Relaxed point defects in MgZnTe2 (P3m1)

Each is one defect in a periodic cell, named by the atoms that it adds and removes. Nearby atoms may have rearranged, and its site needn't be the most stable one. Unless it was free, the lattice is the bulk crystal's, which may come from another functional.

One Te vacancy (Mg12Te23Zn12, charge +2), relaxed in r2SCAN+rVV10:
47
Lattice="8.8811 0 -7.167 -4.4406 7.6913 -7.167 4.4406 7.6913 7.167" pbc="T T T"
Te 4.343 5.058 -9.131
Te 2.085 8.936 -9.097
Zn 6.659 5.793 -8.178
Zn 3.909 10.539 -8.165
Zn 2.18 6.393 -8.082
Mg 4.45 12.915 -6.259
Mg 6.682 1.287 -6.243
Mg 8.961 5.05 -6.205
Mg -0.013 5.146 -6.227
Mg 4.356 5.117 -6.24
Mg 2.12 8.929 -6.208
Mg -2.207 8.978 -6.214
Mg 8.888 12.946 -6.183
Te 6.673 6.406 -5.607
Te 4.404 10.283 -5.579
Te 8.994 10.314 -5.461
Te 4.456 2.562 -5.382
Te 8.893 2.516 -5.275
Te -2.187 6.443 -5.267
Te 2.203 6.405 -5.289
Te -0.025 10.284 -5.282
Te 6.645 14.13 -5.295
Mg 6.693 9.015 -4.86
Te 8.838 5.219 -1.977
Te 2.21 1.264 -1.901
Te 0.078 4.998 -1.93
Te 4.403 5.102 -1.927
Te 2.281 8.937 -1.941
Te 11.12 8.93 -1.916
Te 6.646 8.973 -1.938
Te 4.435 12.836 -1.905
Te 0.042 12.914 -1.907
Zn 6.585 6.387 -1.002
Zn 8.924 10.216 -0.997
Zn 4.436 10.305 -0.985
Zn 0.02 2.457 -0.924
Zn 4.357 2.572 -0.933
Zn 2.226 6.369 -0.921
Zn 11.099 6.411 -0.925
Zn 0.527 10.567 -0.9
Zn 2.266 14.152 -0.913
Mg 4.438 5.114 0.915
Mg 2.316 8.895 0.943
Mg 6.679 8.982 0.967
Te 6.641 6.421 1.783
Te 4.476 10.275 1.796
Te 2.236 6.381 1.873

One Te vacancy (Mg12Te23Zn12, charge -2), loosely relaxed in r2SCAN+rVV10:
47
Lattice="8.8811 0 -7.167 -4.4406 7.6913 -7.167 4.4406 7.6913 7.167" pbc="T T T"
Te 2.077 8.867 -9.186
Te 4.366 5.108 -9.036
Zn 6.679 6.878 -8.568
Zn 2.119 6.386 -8.212
Zn 5.952 10.705 -8.09
Mg 6.773 8.536 -6.497
Mg 2.416 9.048 -6.477
Mg 0.041 5.12 -6.151
Mg 8.708 5.181 -6.201
Mg 4.574 5.26 -6.245
Mg -2.18 8.961 -6.189
Mg 4.444 12.744 -6.221
Mg 6.637 1.35 -6.104
Mg 8.865 12.748 -6.125
Te 4.687 10.145 -5.516
Te 2.258 6.491 -5.404
Te 0.116 10.181 -5.362
Te 4.366 2.638 -5.337
Te 8.938 2.573 -5.274
Te -2.22 6.39 -5.257
Te 6.639 14.125 -5.327
Te 8.746 10.164 -5.245
Te 6.658 6.319 -4.904
Te 8.974 5.162 -1.862
Te 2.139 1.227 -1.848
Te 0.013 5.049 -1.837
Te 4.388 5.066 -1.831
Te 1.944 8.99 -1.786
Te 6.538 8.953 -1.81
Te 11.046 9.064 -1.798
Te 4.336 12.699 -1.825
Te 0.027 12.923 -1.8
Zn 4.419 2.44 -1.025
Zn 6.633 6.348 -1.001
Zn 2.157 6.386 -0.951
Zn 11.104 6.518 -0.955
Zn -0.006 2.549 -0.901
Zn 4.269 10.168 -0.922
Zn -0.473 10.334 -0.924
Zn 8.749 10.304 -0.946
Zn 2.221 14.089 -0.911
Mg 4.381 5.066 0.979
Mg 6.622 8.941 0.999
Mg 2.098 8.982 1.026
Te 6.652 6.341 1.831
Te 2.166 6.38 1.846
Te 4.381 10.225 1.884

One Te vacancy (Mg12Te23Zn12, charge -1, atomic moments summing to 0.4 μB), loosely relaxed in r2SCAN+rVV10:
47
Lattice="8.8811 0 -7.167 -4.4406 7.6913 -7.167 4.4406 7.6913 7.167" pbc="T T T"
Te 2.087 8.902 -9.204
Te 4.358 5.132 -8.997
Zn 2.073 6.457 -8.187
Zn 5.923 10.704 -8.161
Zn 6.64 6.316 -8.069
Mg 6.8 8.682 -6.519
Mg 2.421 9.101 -6.502
Mg 0.028 5.126 -6.181
Mg 4.371 5.173 -6.166
Mg -2.147 8.941 -6.201
Mg 4.445 12.759 -6.239
Mg 6.643 1.35 -6.117
Mg 8.885 5.087 -6.124
Mg 8.859 12.775 -6.144
Te 4.686 10.172 -5.509
Te 2.191 6.558 -5.375
Te 0.116 10.206 -5.39
Te 4.35 2.58 -5.315
Te -2.222 6.378 -5.266
Te 6.633 14.132 -5.338
Te 8.962 2.508 -5.236
Te 6.651 6.291 -5.164
Te 8.767 10.204 -5.228
Te 2.132 1.233 -1.857
Te 4.377 5.11 -1.876
Te 8.973 5.174 -1.896
Te 4.354 12.722 -1.857
Te -0.002 5.068 -1.802
Te 6.556 8.949 -1.848
Te 1.95 9.025 -1.811
Te 11.056 9.072 -1.807
Te 0.009 12.911 -1.828
Zn 4.413 2.47 -1.055
Zn 6.617 6.365 -0.977
Zn 11.103 6.526 -0.961
Zn -0.004 2.527 -0.875
Zn 2.168 6.455 -0.942
Zn 4.29 10.195 -0.946
Zn 8.767 10.276 -0.938
Zn -0.434 10.359 -0.948
Zn 2.22 14.082 -0.903
Mg 4.391 5.078 0.947
Mg 6.601 8.924 0.971
Mg 2.104 9.04 1.002
Te 6.654 6.337 1.823
Te 2.226 6.442 1.857
Te 4.398 10.247 1.865

One Te vacancy (Mg12Te23Zn12, charge -3, atomic moments summing to 0.5 μB), loosely relaxed in r2SCAN+rVV10:
47
Lattice="8.8811 0 -7.167 -4.4406 7.6913 -7.167 4.4406 7.6913 7.167" pbc="T T T"
Te 2.121 8.902 -9.116
Te 4.346 5.117 -9.022
Zn 6.624 7.074 -8.597
Zn 5.801 10.397 -8.478
Zn 2.108 6.391 -8.21
Mg 6.73 8.698 -6.428
Mg 2.433 9.046 -6.389
Mg 4.566 5.277 -6.256
Mg 0 5.119 -6.162
Mg 8.727 5.219 -6.183
Mg -2.197 8.955 -6.184
Mg 4.485 12.647 -6.233
Mg 8.825 12.671 -6.164
Mg 6.653 1.34 -6.093
Te 2.226 6.463 -5.391
Te 8.939 2.601 -5.269
Te 4.393 2.651 -5.322
Te -2.271 6.377 -5.276
Te 4.626 10.136 -5.294
Te 0.09 10.175 -5.338
Te 6.638 14.113 -5.321
Te 8.767 10.166 -5.157
Te 6.645 6.372 -4.953
Te 2.146 1.248 -1.841
Te 0.015 5.11 -1.805
Te 4.439 5.068 -1.797
Te 8.93 5.192 -1.836
Te 2.095 8.956 -1.8
Te 6.605 8.953 -1.792
Te 11.074 9.076 -1.775
Te 4.309 12.734 -1.821
Te -0.037 12.89 -1.804
Zn -0.531 10.092 -1.145
Zn 4.431 2.45 -1.009
Zn 2.208 6.381 -0.957
Zn 6.681 6.383 -0.966
Zn 4.344 10.164 -0.964
Zn 0.013 2.606 -0.916
Zn 11.074 6.515 -0.944
Zn 8.779 10.314 -0.949
Zn 2.147 14.086 -0.933
Mg 4.423 5.081 1.018
Mg 6.647 8.943 1.013
Mg 2.078 9.01 0.993
Te 2.197 6.4 1.849
Te 6.708 6.341 1.851
Te 4.389 10.223 1.871

One Mg vacancy (Mg11Te24Zn12, charge -2), loosely relaxed in r2SCAN+rVV10:
47
Lattice="8.8811 0 -7.167 -4.4406 7.6913 -7.167 4.4406 7.6913 7.167" pbc="T T T"
Te 4.451 5.122 -9.024
Te 2.19 8.972 -9.022
Te 6.652 8.962 -9.024
Zn 2.198 6.417 -8.128
Zn 6.705 6.384 -8.14
Zn 4.397 10.221 -8.136
Mg 8.877 4.987 -6.159
Mg -0.128 5.214 -6.156
Mg 4.438 5.157 -6.193
Mg 6.664 8.983 -6.209
Mg 2.103 9.051 -6.161
Mg 4.464 12.818 -6.196
Mg 9.012 12.893 -6.156
Mg 6.799 1.359 -6.148
Te 9.118 2.444 -5.428
Te -2.224 6.685 -5.427
Te -0.214 10.128 -5.426
Te 4.494 2.58 -5.334
Te 2.205 6.427 -5.342
Te 6.693 6.412 -5.324
Te 4.42 10.241 -5.319
Te 8.885 10.288 -5.324
Te 6.683 14.116 -5.343
Te 2.211 1.268 -2.208
Te 0.011 5.09 -1.855
Te 8.862 5.108 -1.861
Te 2.197 8.982 -1.856
Te 0.016 12.847 -1.852
Te 4.426 12.841 -1.852
Te 4.412 5.079 -1.846
Te 6.664 8.967 -1.8
Te 11.139 8.962 -1.844
Zn 2.207 6.379 -0.963
Zn 6.607 6.365 -0.954
Zn 11.112 6.413 -0.96
Zn -0.024 10.3 -0.973
Zn 4.426 10.298 -0.96
Zn 0.234 2.416 -0.902
Zn 4.195 2.409 -0.904
Zn 8.934 10.228 -0.947
Zn 2.22 14.36 -0.903
Mg 4.442 4.985 1.014
Mg 2.212 8.958 0.971
Mg 6.668 8.983 1.045
Te 2.219 6.39 1.824
Te 6.649 6.376 1.827
Te 4.418 10.302 1.821

One Mg vacancy (Mg11Te24Zn12, charge -1, atomic moments summing to 0.6 μB), loosely relaxed in r2SCAN+rVV10:
47
Lattice="8.8811 0 -7.167 -4.4406 7.6913 -7.167 4.4406 7.6913 7.167" pbc="T T T"
Te 4.45 5.129 -9.022
Te 2.192 8.97 -9.028
Te 6.65 8.972 -9.01
Zn 2.203 6.402 -8.116
Zn 6.693 6.395 -8.125
Zn 4.4 10.232 -8.127
Mg 8.885 5.012 -6.164
Mg -0.135 5.193 -6.154
Mg 4.433 5.15 -6.184
Mg 2.054 9 -6.179
Mg 6.632 8.983 -6.181
Mg 4.453 12.812 -6.184
Mg 6.83 1.326 -6.148
Mg 9.008 12.879 -6.139
Te 9.213 2.436 -5.486
Te -2.224 6.706 -5.457
Te -0.326 10.12 -5.436
Te 4.528 2.563 -5.349
Te 2.185 6.409 -5.325
Te 6.69 6.401 -5.315
Te 4.352 10.23 -5.319
Te 8.867 10.283 -5.299
Te 6.686 14.103 -5.335
Te 2.264 1.282 -2.171
Te 0.007 5.108 -1.865
Te 4.421 5.107 -1.854
Te 8.872 5.116 -1.852
Te 2.196 8.995 -1.851
Te 0.022 12.835 -1.85
Te 4.431 12.832 -1.855
Te 6.672 8.967 -1.803
Te 11.156 8.967 -1.849
Zn 0.225 2.446 -0.972
Zn 4.282 2.485 -0.953
Zn 2.198 6.398 -0.965
Zn 11.121 6.412 -0.955
Zn 8.94 10.236 -0.953
Zn 4.438 10.288 -0.962
Zn 6.628 6.376 -0.947
Zn -0.021 10.293 -0.938
Zn 2.221 14.317 -0.947
Mg 4.391 5.017 1
Mg 2.207 8.976 0.991
Mg 6.681 8.963 1.049
Te 6.627 6.349 1.844
Te 2.203 6.408 1.843
Te 4.436 10.286 1.84

One Zn vacancy (Mg12Te24Zn11, charge -2), loosely relaxed in r2SCAN+rVV10:
47
Lattice="8.8811 0 -7.167 -4.4406 7.6913 -7.167 4.4406 7.6913 7.167" pbc="T T T"
Te 6.686 8.946 -9.086
Te 2.173 8.952 -9.113
Te 4.417 5.168 -9.018
Zn 2.131 6.492 -8.175
Zn 6.716 6.472 -8.172
Mg 2.461 9.115 -6.382
Mg 6.433 9.117 -6.356
Mg 4.444 12.567 -6.351
Mg 6.655 1.271 -6.165
Mg 0.017 5.167 -6.181
Mg 4.441 5.203 -6.192
Mg 8.87 5.159 -6.168
Mg -2.19 8.986 -6.165
Mg 8.828 12.787 -6.192
Te 2.219 6.517 -5.362
Te 6.671 6.518 -5.368
Te 0.093 10.212 -5.374
Te 8.808 10.205 -5.351
Te 6.586 14.072 -5.372
Te 4.441 2.618 -5.313
Te 8.888 2.575 -5.293
Te -2.26 6.399 -5.307
Te 4.439 10.264 -4.987
Te 4.476 5.098 -1.851
Te 8.873 5.148 -1.921
Te 2.145 1.244 -1.837
Te 0.049 5.101 -1.84
Te 2.251 8.933 -1.828
Te 6.669 9.016 -1.828
Te 11.092 9.024 -1.837
Te -0.035 12.787 -1.847
Te 4.382 12.792 -1.83
Zn 4.457 2.454 -1.008
Zn 6.757 6.42 -0.997
Zn 10.989 6.424 -1.013
Zn -0.037 10.137 -0.996
Zn 4.435 10.253 -0.953
Zn -0.017 2.561 -0.912
Zn 2.274 6.374 -0.945
Zn 8.871 10.315 -0.945
Zn 2.158 14.061 -0.94
Mg 4.502 5.105 0.976
Mg 2.198 8.985 0.987
Mg 6.675 8.955 0.987
Te 6.748 6.377 1.819
Te 2.262 6.401 1.857
Te 4.447 10.273 1.865

One interstitial Te atom (Mg12Te25Zn12, charge -2), loosely relaxed in r2SCAN+rVV10:
49
Lattice="8.8811 0 -7.167 -4.4406 7.6913 -7.167 4.4406 7.6913 7.167" pbc="T T T"
Te 4.45 7.705 -9.333
Te 4.301 4.389 -9.113
Te 1.49 9.208 -9.107
Te 7.359 9.35 -9.04
Zn 2.301 6.552 -8.318
Zn 6.555 6.572 -8.304
Zn 4.667 10.079 -8.291
Mg 4.41 5.003 -6.473
Mg 2.136 9.081 -6.465
Mg 6.883 9.056 -6.354
Mg 0.131 5.202 -6.219
Mg 8.781 5.207 -6.211
Mg 4.446 12.695 -6.197
Mg 6.592 1.206 -6.039
Mg -2.317 9.066 -6.039
Mg 8.992 12.866 -6.038
Te 2.346 6.518 -5.459
Te 6.535 6.473 -5.474
Te 4.493 10.116 -5.465
Te 4.363 2.516 -5.248
Te 8.753 2.661 -5.222
Te -2.086 6.477 -5.23
Te -0.032 10.316 -5.244
Te 9.066 10.278 -5.212
Te 6.646 13.993 -5.235
Te -0.098 5.169 -1.858
Te 2.449 9.047 -1.857
Te 4.476 12.83 -1.855
Te 8.883 5.013 -1.847
Te 4.25 5.175 -1.844
Te 6.628 8.658 -1.836
Te 1.936 1.384 -1.735
Te 11.058 8.774 -1.746
Te 0.174 12.963 -1.74
Zn 2.122 6.514 -0.957
Zn 6.583 6.181 -0.901
Zn 11.145 6.27 -0.85
Zn 4.624 10.254 -0.932
Zn -0.232 2.598 -0.835
Zn 4.015 2.733 -0.829
Zn 8.802 9.816 -0.841
Zn 0.46 10.49 -0.809
Zn 2.313 14.231 -0.842
Mg 4.347 5.155 0.994
Mg 6.662 8.834 0.999
Mg 2.37 9.014 0.978
Te 6.657 6.285 1.911
Te 2.148 6.461 1.883
Te 4.559 10.316 1.889

One interstitial Te atom (Mg12Te25Zn12, charge -1, atomic moments summing to 0.6 μB), loosely relaxed in r2SCAN+rVV10:
49
Lattice="8.8811 0 -7.167 -4.4406 7.6913 -7.167 4.4406 7.6913 7.167" pbc="T T T"
Te 1.131 8.519 -9.386
Te 4.167 8.179 -9.181
Te 4.334 4.694 -9.093
Te 7.297 9.3 -9.026
Zn 2.142 6.153 -8.254
Zn 6.379 6.636 -8.291
Zn 4.973 10.433 -8.177
Mg 2.426 8.893 -6.841
Mg 4.403 5.094 -6.355
Mg -0.001 5.123 -6.175
Mg 8.736 5.2 -6.201
Mg 6.871 9.11 -6.25
Mg 4.434 12.805 -6.164
Mg 6.661 1.262 -6.074
Mg -2.174 9.122 -6.072
Mg 8.976 12.873 -6.073
Te 2.24 6.48 -5.476
Te 6.532 6.533 -5.434
Te 0.271 10.176 -5.405
Te 4.479 10.215 -5.443
Te 4.414 2.59 -5.306
Te 6.673 14.047 -5.262
Te 8.852 2.654 -5.243
Te -2.146 6.526 -5.223
Te 9.088 10.287 -5.2
Te 4.363 5.118 -1.853
Te 2.009 1.381 -1.753
Te -0.148 5.18 -1.836
Te 8.907 5.191 -1.85
Te 6.639 8.799 -1.83
Te 2.377 8.877 -1.806
Te 11.088 8.878 -1.767
Te 4.285 12.585 -1.82
Te 0.119 12.921 -1.762
Zn -0.149 2.641 -0.857
Zn 4.261 2.642 -0.905
Zn 2.122 6.341 -0.914
Zn 6.592 6.311 -0.875
Zn 11.151 6.367 -0.859
Zn 8.834 10.008 -0.895
Zn 4.501 10.126 -0.842
Zn 0.46 10.431 -0.78
Zn 2.251 14.219 -0.843
Mg 4.413 5.069 1.018
Mg 2.355 8.887 1.047
Mg 6.677 8.921 1.014
Te 2.174 6.325 1.906
Te 6.642 6.366 1.918
Te 4.514 10.261 1.959

One interstitial Mg atom (Mg13Te24Zn12, charge +2), relaxed in r2SCAN+rVV10:
49
Lattice="8.8811 0 -7.167 -4.4406 7.6913 -7.167 4.4406 7.6913 7.167" pbc="T T T"
Mg 4.446 7.689 -10.747
Te 4.411 5.185 -8.99
Te 6.613 8.904 -8.993
Te 2.29 8.957 -8.987
Zn 6.677 6.349 -7.983
Zn 2.161 6.402 -7.985
Zn 4.473 10.289 -7.982
Mg 6.647 1.314 -6.354
Mg 8.873 12.788 -6.354
Mg -2.174 8.977 -6.347
Mg -0.037 5.122 -6.132
Mg 8.909 5.095 -6.125
Mg 4.424 5.181 -6.108
Mg 6.638 8.933 -6.109
Mg 2.283 8.974 -6.106
Mg 4.467 12.862 -6.131
Te 4.457 2.571 -5.398
Te 0.01 10.257 -5.395
Te 8.886 10.262 -5.397
Te 8.902 2.471 -5.313
Te -2.302 6.446 -5.31
Te 6.749 14.163 -5.313
Te 2.18 6.413 -5.231
Te 6.69 6.378 -5.226
Te 4.473 10.303 -5.226
Te 2.24 1.283 -1.977
Te 11.078 8.966 -1.984
Te 0.003 12.784 -1.983
Te 4.461 5.145 -1.896
Te 2.227 8.919 -1.903
Te 6.626 8.97 -1.904
Te -0.02 5.099 -1.803
Te 8.898 5.113 -1.808
Te 4.433 12.822 -1.81
Zn -0.002 2.501 -1.13
Zn 11.134 6.417 -1.131
Zn 2.183 14.108 -1.126
Zn 4.402 2.632 -1
Zn 0.084 10.238 -1.001
Zn 8.831 10.177 -1.002
Zn 2.226 6.366 -0.924
Zn 6.675 6.428 -0.931
Zn 4.406 10.24 -0.936
Mg 4.487 5.154 0.947
Mg 2.224 8.929 0.941
Mg 6.632 9.002 0.941
Te 2.247 6.383 1.87
Te 6.686 6.451 1.865
Te 4.409 10.251 1.865

One interstitial Zn atom (Mg12Te24Zn13, charge +2), relaxed in r2SCAN+rVV10:
49
Lattice="8.8811 0 -7.167 -4.4406 7.6913 -7.167 4.4406 7.6913 7.167" pbc="T T T"
Zn 4.479 7.709 -10.802
Te 4.409 5.206 -9.012
Te 2.312 8.947 -9.003
Te 6.56 8.877 -9.02
Zn 6.677 6.333 -7.981
Zn 2.165 6.407 -7.98
Zn 4.459 10.297 -7.971
Mg 6.646 1.327 -6.355
Mg 8.864 12.775 -6.364
Mg -2.164 8.975 -6.35
Mg -0.053 5.136 -6.104
Mg 8.915 5.079 -6.099
Mg 4.418 5.186 -6.125
Mg 6.607 8.908 -6.127
Mg 2.301 8.972 -6.113
Mg 4.498 12.888 -6.093
Te 4.452 2.582 -5.402
Te 0.024 10.246 -5.399
Te 8.857 10.238 -5.436
Te 8.91 2.445 -5.288
Te -2.338 6.454 -5.293
Te 6.794 14.196 -5.28
Te 2.181 6.416 -5.225
Te 6.687 6.363 -5.22
Te 4.479 10.315 -5.218
Te 2.251 1.282 -1.977
Te 11.079 8.981 -1.983
Te -0.012 12.779 -1.991
Te 4.474 5.147 -1.891
Te 2.225 8.912 -1.909
Te 6.618 8.976 -1.901
Te -0.015 5.084 -1.786
Te 8.911 5.123 -1.783
Te 4.421 12.832 -1.791
Zn 0.01 2.484 -1.115
Zn 11.144 6.438 -1.132
Zn 2.16 14.113 -1.137
Zn 4.437 2.621 -1.015
Zn 0.059 10.211 -1.039
Zn 8.818 10.205 -1.013
Zn 2.23 6.359 -0.922
Zn 6.684 6.433 -0.92
Zn 4.397 10.244 -0.932
Mg 2.216 8.92 0.933
Mg 6.625 9.011 0.943
Mg 4.501 5.147 0.951
Te 2.259 6.375 1.872
Te 6.691 6.461 1.872
Te 4.393 10.252 1.864

One interstitial Zn atom (Mg12Te24Zn13, charge +1, atomic moments summing to 0.6 μB), relaxed in r2SCAN+rVV10:
49
Lattice="8.8811 0 -7.167 -4.4406 7.6913 -7.167 4.4406 7.6913 7.167" pbc="T T T"
Zn 4.467 7.699 -10.755
Te 4.416 5.142 -9.017
Te 6.645 8.926 -9.017
Te 2.242 8.965 -9.015
Zn 2.179 6.399 -8.063
Zn 4.453 10.263 -8.056
Zn 6.661 6.365 -8.049
Mg 6.641 1.305 -6.306
Mg -2.176 8.989 -6.301
Mg 8.885 12.79 -6.297
Mg -0.013 5.123 -6.18
Mg 4.431 5.143 -6.156
Mg 8.898 5.109 -6.172
Mg 2.249 8.982 -6.157
Mg 6.664 8.958 -6.155
Mg 4.465 12.847 -6.179
Te 8.897 2.501 -5.333
Te 4.454 2.563 -5.33
Te -2.26 6.438 -5.329
Te 2.203 6.413 -5.283
Te 6.678 6.393 -5.276
Te 0.009 10.262 -5.325
Te 4.462 10.284 -5.28
Te 8.894 10.263 -5.327
Te 6.723 14.146 -5.324
Te 2.234 1.286 -1.932
Te 4.45 5.126 -1.88
Te 2.213 8.944 -1.877
Te 6.643 8.969 -1.877
Te 11.079 8.962 -1.935
Te 0.008 12.795 -1.93
Te 4.431 12.802 -1.851
Te -0.01 5.116 -1.844
Te 8.883 5.112 -1.849
Zn -0.008 2.528 -1.067
Zn 11.122 6.404 -1.057
Zn 2.201 14.109 -1.052
Zn 4.437 2.593 -0.96
Zn 0.029 10.234 -0.962
Zn 8.845 10.225 -0.964
Zn 2.226 6.382 -0.94
Zn 6.662 6.411 -0.943
Zn 4.418 10.233 -0.939
Mg 4.469 5.141 0.962
Mg 2.224 8.951 0.961
Mg 6.649 8.988 0.963
Te 2.234 6.393 1.865
Te 6.683 6.429 1.863
Te 4.426 10.258 1.867

Te in place of one Mg atom (Mg11Te25Zn12, charge +2), relaxed in r2SCAN+rVV10:
48
Lattice="8.8811 0 -7.167 -4.4406 7.6913 -7.167 4.4406 7.6913 7.167" pbc="T T T"
Te 4.382 5.108 -9.094
Te 2.214 8.948 -9.068
Te 6.675 8.969 -9.138
Zn 6.607 6.357 -8.21
Zn 4.429 10.292 -8.213
Zn 2.193 6.376 -8.137
Mg 6.543 1.201 -6.312
Mg 4.402 5.115 -6.266
Mg 8.876 5.234 -6.274
Mg 2.361 8.882 -6.277
Mg 8.736 12.808 -6.337
Mg 4.431 12.852 -6.29
Mg 0.083 5.046 -6.245
Mg 6.706 9 -6.233
Te 6.613 6.442 -5.417
Te -2.178 8.996 -5.362
Te 4.498 10.292 -5.404
Te 8.932 10.279 -5.416
Te 4.452 2.583 -5.302
Te 2.21 6.393 -5.294
Te 6.634 14.102 -5.309
Te 8.57 2.707 -5.211
Te -2.266 6.075 -5.201
Te 0.362 10.462 -5.214
Te 0.002 5.103 -1.903
Te 4.462 5.139 -1.903
Te 8.865 5.16 -1.945
Te 2.256 8.928 -1.929
Te 6.668 8.983 -1.931
Te 11.082 8.973 -1.934
Te 4.427 12.775 -1.891
Te -0.002 12.85 -1.945
Te 2.244 1.288 -1.095
Zn 0.076 10.265 -1.063
Zn 2.217 6.388 -0.975
Zn 11.065 6.408 -1.01
Zn 6.676 6.453 -0.99
Zn 4.45 10.198 -0.968
Zn 8.852 10.262 -0.989
Zn -0.176 2.63 -0.9
Zn 4.647 2.69 -0.87
Zn 2.22 13.896 -0.901
Mg 4.458 5.303 0.905
Mg 2.254 8.947 0.897
Mg 6.689 9.001 0.907
Te 2.204 6.409 1.866
Te 6.711 6.464 1.855
Te 4.459 10.201 1.864

Te in place of one Mg atom (Mg11Te25Zn12, charge +1, atomic moments summing to 0.6 μB), loosely relaxed in r2SCAN+rVV10:
48
Lattice="8.8811 0 -7.167 -4.4406 7.6913 -7.167 4.4406 7.6913 7.167" pbc="T T T"
Te 4.419 5.121 -9.061
Te 2.225 8.956 -9.064
Te 6.669 8.964 -8.965
Zn 2.204 6.384 -8.156
Zn 6.632 6.379 -8.123
Zn 4.43 10.267 -8.14
Mg 6.575 1.213 -6.324
Mg 0.07 5.073 -6.273
Mg 8.879 5.216 -6.268
Mg 2.338 8.898 -6.278
Mg 4.431 12.838 -6.264
Mg 8.765 12.809 -6.317
Mg 4.417 5.118 -6.237
Mg 6.695 8.989 -6.116
Te -2.169 9.001 -5.396
Te 4.455 2.567 -5.323
Te 2.209 6.396 -5.303
Te 6.627 6.409 -5.327
Te 4.463 10.292 -5.33
Te 8.935 10.294 -5.329
Te 6.64 14.105 -5.319
Te 8.609 2.688 -5.243
Te -2.25 6.113 -5.237
Te 0.337 10.456 -5.247
Te -0.006 5.114 -1.89
Te 4.448 5.125 -1.91
Te 8.867 5.127 -1.918
Te 2.22 8.957 -1.896
Te 6.67 8.982 -1.917
Te 11.099 8.966 -1.935
Te -0.003 12.826 -1.924
Te 4.427 12.794 -1.897
Te 2.237 1.286 -1.602
Zn 2.215 6.399 -0.999
Zn 6.666 6.433 -1.003
Zn 11.072 6.402 -1.02
Zn 4.443 10.219 -0.981
Zn 0.03 10.26 -0.971
Zn 8.874 10.255 -0.994
Zn -0.043 2.565 -0.944
Zn 4.51 2.597 -0.929
Zn 2.212 14.048 -0.945
Mg 4.45 5.273 0.875
Mg 2.238 8.965 0.924
Mg 6.682 8.996 0.918
Te 6.691 6.454 1.834
Te 4.459 10.227 1.842
Te 2.212 6.412 1.851

Te in place of one Zn atom (Mg12Te25Zn11, charge +2), loosely relaxed in r2SCAN+rVV10:
48
Lattice="8.8811 0 -7.167 -4.4406 7.6913 -7.167 4.4406 7.6913 7.167" pbc="T T T"
Te 1.797 8.719 -9.169
Te 7.055 8.78 -9.161
Te 4.371 10.216 -9.075
Te 4.44 5.09 -9.035
Zn 2.186 6.186 -8.065
Zn 6.66 6.274 -8.065
Mg 2.027 8.855 -6.328
Mg 6.811 8.916 -6.322
Mg 4.445 12.975 -6.324
Mg 4.444 5.13 -6.181
Mg 6.628 1.272 -6.092
Mg -0.014 5.091 -6.144
Mg 8.908 5.143 -6.094
Mg -2.217 8.967 -6.087
Te 4.401 10.232 -6.127
Mg 8.918 12.816 -6.139
Te 4.418 2.591 -5.252
Te 2.219 6.39 -5.284
Te 6.648 6.436 -5.295
Te 0.017 10.317 -5.294
Te 6.673 14.059 -5.256
Te 8.866 2.561 -5.16
Te -2.203 6.4 -5.227
Te 8.882 10.257 -5.246
Te 8.918 5.555 -2.006
Te 4.427 5.16 -1.873
Te 2.235 8.972 -1.852
Te 6.633 9.059 -1.86
Te 2.165 1.243 -1.775
Te 0.056 5.102 -1.775
Te 11.079 8.956 -1.775
Te 4.378 12.742 -1.849
Te 0.044 12.824 -1.841
Zn -0.021 2.551 -1.108
Zn 4.283 2.67 -0.887
Zn 2.247 6.437 -0.862
Zn 6.56 6.526 -0.921
Zn 8.851 10.26 -0.863
Zn 11.256 6.438 -0.837
Zn 4.432 10.242 -0.845
Zn 0.146 10.331 -0.85
Zn 2.224 14.064 -0.84
Mg 4.461 5.182 0.974
Mg 2.231 8.985 1.019
Mg 6.651 9.009 0.999
Te 2.254 6.433 1.914
Te 6.688 6.432 1.873
Te 4.44 10.245 1.947

Te in place of one Zn atom (Mg12Te25Zn11, charge +1, atomic moments summing to 0.6 μB), relaxed in r2SCAN+rVV10:
48
Lattice="8.8811 0 -7.167 -4.4406 7.6913 -7.167 4.4406 7.6913 7.167" pbc="T T T"
Te 7.037 8.809 -9.205
Te 1.649 8.557 -9.14
Te 3.949 10.372 -9.083
Te 4.474 5.107 -9.01
Zn 6.734 6.384 -8.121
Zn 2.192 6.126 -8.026
Mg 6.683 8.998 -6.459
Mg 4.504 12.996 -6.371
Mg 1.943 8.781 -6.315
Mg 4.517 5.15 -6.176
Te 4.251 10.269 -6.167
Mg 8.937 12.755 -6.155
Mg 6.639 1.274 -6.127
Mg -0.014 5.068 -6.093
Mg 8.907 5.185 -6.111
Mg -2.286 8.98 -6.017
Te 4.442 2.602 -5.254
Te 6.67 6.527 -5.32
Te 8.824 10.205 -5.282
Te -0.016 10.305 -5.279
Te 6.727 14.066 -5.268
Te 2.245 6.338 -5.245
Te -2.213 6.384 -5.216
Te 8.805 2.618 -5.149
Te 9.024 5.649 -2.01
Te 4.513 5.121 -1.853
Te 0.1 5.111 -1.778
Te 2.325 8.956 -1.834
Te 11.11 8.995 -1.791
Te 6.644 9.073 -1.833
Te 4.374 12.695 -1.794
Te 0.083 12.794 -1.839
Te 2.123 1.235 -1.724
Zn -0.03 2.587 -1.07
Zn 4.267 2.619 -0.877
Zn 2.319 6.423 -0.885
Zn 6.674 6.53 -0.944
Zn 11.32 6.468 -0.865
Zn 0.124 10.224 -0.924
Zn 8.873 10.269 -0.877
Zn 4.447 10.218 -0.796
Zn 2.226 14.048 -0.818
Mg 4.537 5.167 0.975
Mg 2.217 8.972 1.031
Mg 6.663 9.019 1.021
Te 2.306 6.403 1.891
Te 6.748 6.441 1.876
Te 4.431 10.216 1.993
